Relaxed surfaces of Ta5Mo2C5 (I4/mmm)

Miller indices refer to the conventional cell with roughly a = 3.2 Å, c = 28.7 Å. A slab's termination, or an adsorbate's site, needn't be the most stable one. Unless it was free, the lattice is the bulk crystal's, which may come from another functional.

A (001) slab (5 C, 2 Mo and 5 Ta atoms), relaxed in r2SCAN with the first 4 atoms held:
12
Lattice="3.1659 0 0 0 3.1659 0 0 0 27.0184" pbc="T T F"
Mo 0 0 11.702
Mo 1.583 1.583 13.095
Ta 0 0 15.15
C 1.583 1.583 15.165
C 1.583 1.583 7.42
Ta 0 0 7.576
C 0 0 9.592
Ta 1.583 1.583 9.738
Ta 1.583 1.583 17.308
C 0 0 17.366
Ta 0 0 19.447
C 1.583 1.583 19.632

A (110) slab (25 C, 10 Mo and 25 Ta atoms), relaxed in r2SCAN:
60
Lattice="4.4772 0 0 -2.2386 14.3395 0 0 0 23.8545" pbc="T T F"
C 2.238 4.399 7.329
C 0 9.941 7.329
C 2.239 0 7.399
C 0 2.222 7.42
C 2.239 12.117 7.42
Mo 2.239 6.468 7.49
Mo 0 7.871 7.49
Ta 0 0 7.61
Ta 2.239 2.211 7.601
Ta 0 4.342 7.581
Ta 2.239 9.998 7.581
Ta 0 12.129 7.601
C 0 0 9.704
Ta 2.239 0 9.726
Ta 0 2.22 9.727
C 2.239 2.244 9.697
C 0 4.39 9.685
Ta 2.238 4.484 9.692
Mo 0 6.512 9.659
Mo 2.238 7.827 9.659
Ta 0 9.856 9.692
C 2.239 9.949 9.685
C 0 12.096 9.697
Ta 2.239 12.119 9.727
Ta 0 0 11.927
C 2.239 0 11.927
C 0 2.247 11.927
Ta 2.239 2.251 11.927
C 2.239 4.416 11.927
Ta 0.001 4.45 11.927
Mo 2.238 6.494 11.927
Mo 0 7.846 11.927
C 0 9.924 11.927
Ta 2.238 9.889 11.927
Ta 0 12.088 11.927
C 2.239 12.093 11.927
Ta 2.239 0 14.128
Ta 0 2.22 14.127
Ta 2.239 12.119 14.127
C 0 0 14.15
C 2.239 2.244 14.158
C 0 4.39 14.17
Ta 2.238 4.484 14.163
Mo 0 6.512 14.195
Mo 2.238 7.827 14.195
Ta 0 9.856 14.163
C 2.239 9.949 14.17
C 0 12.096 14.158
Ta 0 0 16.245
Ta 2.239 2.211 16.253
Ta 0 4.342 16.274
Ta 2.239 9.998 16.274
Ta 0 12.129 16.253
C 0 2.222 16.434
Mo 2.239 6.468 16.364
Mo 0 7.871 16.364
C 2.239 12.117 16.434
C 2.239 0 16.456
C 2.238 4.399 16.525
C 0 9.941 16.525
